Relaxed structures: Pm-3n W(110) on P4/mmm TiAl(101)

2 cells of W(110) on 5 of TiAl(101), with [001] along [10-1]; the film is strained by −1.5% and −2.0% in the plane and +1.6% along its normal. The learned potential PET-MAD placed the film on the substrate, for up to three pairs of terminations. DFT then relaxed up to 6 Å on each side of the interface, with the rest of the substrate held and the rest of the film rigid, and the same atoms of each slab alone.

The interface (Al25Ti25W64), relaxed in r2SCAN+rVV10:
114
Lattice="0 4.9365 0 -14.031 0 0 0 0 38.4" pbc="T T F"
Al -12.63 1.052 7.01
Al -9.823 1.052 7.01
Al -7.017 1.052 7.01
Al -4.211 1.052 7.01
Al -1.405 1.052 7.01
Ti -11.226 3.506 7.132
Ti -8.42 3.506 7.132
Ti -5.614 3.506 7.132
Ti -2.808 3.506 7.132
Ti -0.002 3.506 7.132
Ti -11.226 0.156 9.412
Ti -8.42 0.156 9.412
Ti -5.614 0.156 9.412
Ti -2.807 0.156 9.412
Ti -0.001 0.156 9.412
Al -12.627 2.625 9.388
Al -9.821 2.625 9.388
Al -7.015 2.625 9.388
Al -4.208 2.625 9.388
Al -1.402 2.625 9.388
Ti -11.225 1.746 11.7
Ti -8.419 1.746 11.7
Ti -5.612 1.746 11.7
Ti -2.806 1.746 11.7
Ti 0 1.746 11.7
Al -12.628 4.214 11.7
Al -9.822 4.214 11.7
Al -7.016 4.214 11.7
Al -4.209 4.214 11.7
Al -1.403 4.214 11.7
Al -1.393 0.845 13.925
Ti -8.398 3.278 13.948
Ti -2.847 3.307 13.906
Al -6.971 0.837 13.99
Al -12.585 0.933 14.031
Al -9.873 0.893 14.015
Ti -14.023 3.336 13.994
Ti -5.585 3.349 14.049
Al -4.241 0.854 14.074
Ti -11.244 3.422 14.117
Al -1.468 2.435 16.053
Ti -8.439 4.885 16.123
Ti -14 0.223 16.225
Ti -2.729 4.767 16.151
Al -6.957 2.289 16.254
Al -9.836 2.592 16.279
Al -4.151 2.238 16.619
Al -12.611 2.695 16.653
Ti -5.49 4.662 16.718
Ti -11.288 0.216 16.795
W -8.985 1.219 18.346
W -2.039 1.157 18.293
W -0.645 3.637 18.283
W -7.65 3.746 18.346
W -6.436 1.278 18.834
W -13.452 1.167 18.877
W -10.195 3.654 18.868
W -3.245 3.691 18.869
W -10.958 1.177 19.939
W -3.963 1.234 19.949
W -12.702 3.653 19.913
W -5.715 3.731 19.952
W -1.32 2.439 20.802
W -1.319 4.905 20.834
W -8.329 2.454 20.862
W -8.329 4.926 20.876
W -12.743 1.204 21.692
W -5.726 1.237 21.698
W -10.949 3.672 21.695
W -3.928 3.686 21.702
W -10.1 1.215 22.634
W -3.076 1.214 22.627
W -13.593 3.675 22.619
W -6.572 3.691 22.641
W -7.464 1.215 23.543
W -0.448 1.215 23.543
W -9.207 3.682 23.544
W -2.191 3.682 23.544
W -11.842 2.45 24.454
W -4.826 2.45 24.454
W -11.847 4.917 24.454
W -4.832 4.917 24.454
W -9.204 1.214 25.364
W -2.188 1.214 25.364
W -7.465 3.685 25.365
W -0.45 3.685 25.365
W -13.597 1.214 26.262
W -6.582 1.214 26.262
W -10.091 3.684 26.262
W -3.076 3.684 26.262
W -10.965 1.214 27.169
W -3.95 1.214 27.169
W -12.722 3.68 27.171
W -5.706 3.68 27.171
W -8.335 2.446 28.065
W -1.319 2.446 28.065
W -8.338 4.914 28.063
W -1.323 4.914 28.063
W -12.759 1.211 28.946
W -5.744 1.211 28.946
W -10.926 3.682 28.947
W -3.911 3.682 28.947
W -10.054 1.209 29.94
W -3.039 1.209 29.94
W -13.631 3.679 29.939
W -6.615 3.679 29.939
W -7.52 1.214 30.764
W -0.504 1.214 30.764
W -9.149 3.677 30.766
W -2.134 3.677 30.766
W -11.835 2.445 31.457
W -4.82 2.445 31.457
W -11.847 4.912 31.457
W -4.832 4.912 31.457

The strained slab of Pm-3n W(110) alone (W64), relaxed in r2SCAN+rVV10:
64
Lattice="0 4.9365 0 -14.031 0 0 0 0 26.88" pbc="T T F"
W -8.928 1.247 6.855
W -1.913 1.247 6.855
W -7.722 3.715 6.855
W -0.706 3.715 6.855
W -13.499 1.246 7.481
W -6.484 1.246 7.482
W -10.167 3.715 7.482
W -3.151 3.715 7.482
W -10.935 1.246 8.461
W -3.92 1.246 8.461
W -12.73 3.715 8.462
W -5.715 3.715 8.462
W -8.325 0.013 9.387
W -1.31 0.013 9.387
W -8.326 2.481 9.388
W -1.31 2.481 9.388
W -12.715 1.246 10.248
W -5.699 1.246 10.248
W -10.951 3.715 10.249
W -3.936 3.715 10.249
W -10.081 1.246 11.173
W -3.065 1.246 11.173
W -13.586 3.715 11.172
W -6.57 3.715 11.172
W -7.453 1.247 12.078
W -0.438 1.247 12.078
W -9.196 3.714 12.079
W -2.181 3.714 12.079
W -11.837 0.013 12.989
W -4.822 0.013 12.989
W -11.832 2.482 12.988
W -4.816 2.482 12.988
W -9.193 1.246 13.898
W -2.178 1.246 13.898
W -7.455 3.717 13.9
W -0.44 3.717 13.9
W -13.587 1.247 14.797
W -6.571 1.247 14.797
W -10.081 3.716 14.796
W -3.065 3.716 14.796
W -10.955 1.246 15.703
W -3.939 1.246 15.703
W -12.712 3.712 15.706
W -5.696 3.712 15.706
W -8.328 0.01 16.597
W -1.313 0.01 16.597
W -8.325 2.478 16.599
W -1.309 2.478 16.599
W -12.749 1.243 17.481
W -5.734 1.243 17.481
W -10.916 3.714 17.482
W -3.9 3.714 17.482
W -10.044 1.241 18.475
W -3.029 1.241 18.475
W -13.62 3.712 18.473
W -6.605 3.712 18.473
W -7.51 1.246 19.299
W -0.494 1.246 19.299
W -9.139 3.709 19.3
W -2.123 3.709 19.3
W -11.837 0.008 19.992
W -4.822 0.008 19.992
W -11.825 2.477 19.992
W -4.809 2.477 19.992

The interface (Al25Ti25W64), relaxed in r2SCAN+rVV10:
114
Lattice="0 4.9365 0 -14.031 0 0 0 0 38.4" pbc="T T F"
Al -12.63 1.052 6.805
Al -9.823 1.052 6.805
Al -7.017 1.052 6.805
Al -4.211 1.052 6.805
Al -1.405 1.052 6.805
Ti -11.226 3.506 6.927
Ti -8.42 3.506 6.927
Ti -5.614 3.506 6.927
Ti -2.808 3.506 6.927
Ti -0.002 3.506 6.927
Ti -11.226 0.156 9.207
Ti -8.42 0.156 9.207
Ti -5.614 0.156 9.207
Ti -2.807 0.156 9.207
Ti -0.001 0.156 9.207
Al -12.627 2.625 9.183
Al -9.821 2.625 9.183
Al -7.015 2.625 9.183
Al -4.208 2.625 9.183
Al -1.402 2.625 9.183
Ti -11.225 1.746 11.496
Ti -8.419 1.746 11.496
Ti -5.612 1.746 11.496
Ti -2.806 1.746 11.496
Ti 0 1.746 11.496
Al -12.628 4.214 11.496
Al -9.822 4.214 11.496
Al -7.016 4.214 11.496
Al -4.209 4.214 11.496
Al -1.403 4.214 11.496
Al -9.846 0.851 13.524
Ti -2.897 3.347 13.659
Al -7.08 0.796 13.799
Al -12.536 0.866 13.844
Al -1.325 0.945 13.754
Ti -8.376 3.272 13.787
Ti -11.142 3.258 13.859
Ti -5.671 3.281 13.913
Al -4.271 0.881 13.997
Ti -0.004 3.487 14.254
Ti -9.243 0.326 15.893
Al -1.958 2.516 15.907
Ti -2.478 0.029 15.951
Al -9.466 2.817 16.093
Ti -13.687 1.424 16.327
Al -6.74 1.721 16.282
Al -12.073 4.038 16.388
Al -5.042 4.369 16.421
Ti -4.146 1.86 17.225
W -7.502 4.106 17.32
W -0.483 3.995 17.406
Ti -11.197 1.572 17.457
W -8.445 1.592 18.301
W -1.419 1.553 18.3
W -10.245 4.102 18.348
W -3.254 4.168 18.36
W -12.858 0.367 19.241
W -5.827 0.463 19.173
W -12.867 2.827 19.237
W -5.86 2.916 19.196
W -10.224 1.626 20.107
W -3.225 1.645 20.068
W -8.445 4.097 20.093
W -1.442 4.086 20.118
W -7.586 1.634 21.002
W -0.589 1.614 21.025
W -11.082 4.088 21.026
W -4.082 4.113 21.005
W -11.967 1.622 21.92
W -4.962 1.641 21.904
W -13.728 4.089 21.918
W -6.698 4.105 21.904
W -9.33 0.395 22.819
W -2.33 0.393 22.818
W -9.33 2.866 22.819
W -2.33 2.863 22.822
W -13.715 1.628 23.733
W -6.7 1.628 23.733
W -11.977 4.1 23.734
W -4.962 4.1 23.734
W -11.093 1.629 24.632
W -4.078 1.629 24.632
W -7.587 4.098 24.631
W -0.572 4.098 24.631
W -8.468 1.63 25.53
W -1.452 1.63 25.53
W -10.21 4.096 25.531
W -3.195 4.096 25.531
W -12.855 0.391 26.454
W -5.839 0.391 26.454
W -12.852 2.863 26.454
W -5.837 2.863 26.454
W -10.235 1.627 27.323
W -3.22 1.627 27.323
W -8.436 4.098 27.338
W -1.42 4.098 27.338
W -7.598 1.629 28.185
W -0.582 1.629 28.185
W -11.114 4.096 28.223
W -4.098 4.096 28.223
W -12.005 1.627 29.173
W -4.989 1.627 29.173
W -13.726 4.094 29.303
W -6.711 4.094 29.303
W -9.358 0.391 29.907
W -2.342 0.391 29.907
W -9.352 2.857 29.906
W -2.337 2.857 29.906
W -13.886 1.609 30.786
W -6.871 1.609 30.786
W -11.722 4.086 30.962
W -4.707 4.086 30.962
W -11.285 1.62 31.651
W -4.269 1.62 31.651

The strained slab of Pm-3n W(110) alone (W64), relaxed in r2SCAN+rVV10:
64
Lattice="0 4.9365 0 -14.031 0 0 0 0 28" pbc="T T F"
W -7.715 4.113 6.945
W -0.699 4.112 6.945
W -8.214 1.645 7.682
W -1.198 1.645 7.683
W -10.353 4.109 7.84
W -3.338 4.109 7.84
W -12.842 0.403 8.687
W -5.827 0.403 8.687
W -12.841 2.887 8.686
W -5.826 2.887 8.686
W -10.24 1.644 9.279
W -3.224 1.644 9.279
W -8.483 4.113 9.443
W -1.467 4.113 9.443
W -7.585 1.645 10.391
W -0.569 1.645 10.391
W -11.082 4.113 10.431
W -4.066 4.113 10.431
W -11.922 1.645 11.27
W -4.906 1.645 11.27
W -13.732 4.114 11.298
W -6.716 4.114 11.298
W -9.332 0.417 12.191
W -2.317 0.417 12.191
W -9.332 2.874 12.191
W -2.317 2.874 12.191
W -13.699 1.644 13.101
W -6.684 1.644 13.101
W -11.961 4.115 13.103
W -4.946 4.115 13.103
W -11.078 1.645 14
W -4.062 1.645 14
W -7.571 4.114 13.999
W -0.556 4.114 13.999
W -8.452 1.645 14.899
W -1.436 1.645 14.899
W -10.195 4.112 14.9
W -3.179 4.112 14.9
W -12.839 0.407 15.822
W -5.823 0.407 15.822
W -12.837 2.879 15.822
W -5.821 2.879 15.822
W -10.219 1.643 16.692
W -3.204 1.643 16.692
W -8.42 4.113 16.707
W -1.404 4.113 16.707
W -7.582 1.644 17.554
W -0.566 1.644 17.554
W -11.098 4.112 17.591
W -4.083 4.112 17.591
W -11.989 1.642 18.541
W -4.973 1.642 18.541
W -13.71 4.11 18.672
W -6.695 4.11 18.672
W -9.342 0.407 19.275
W -2.327 0.407 19.275
W -9.336 2.873 19.275
W -2.321 2.873 19.275
W -13.87 1.624 20.155
W -6.855 1.624 20.155
W -11.706 4.102 20.33
W -4.691 4.102 20.33
W -11.269 1.635 21.02
W -4.254 1.635 21.02
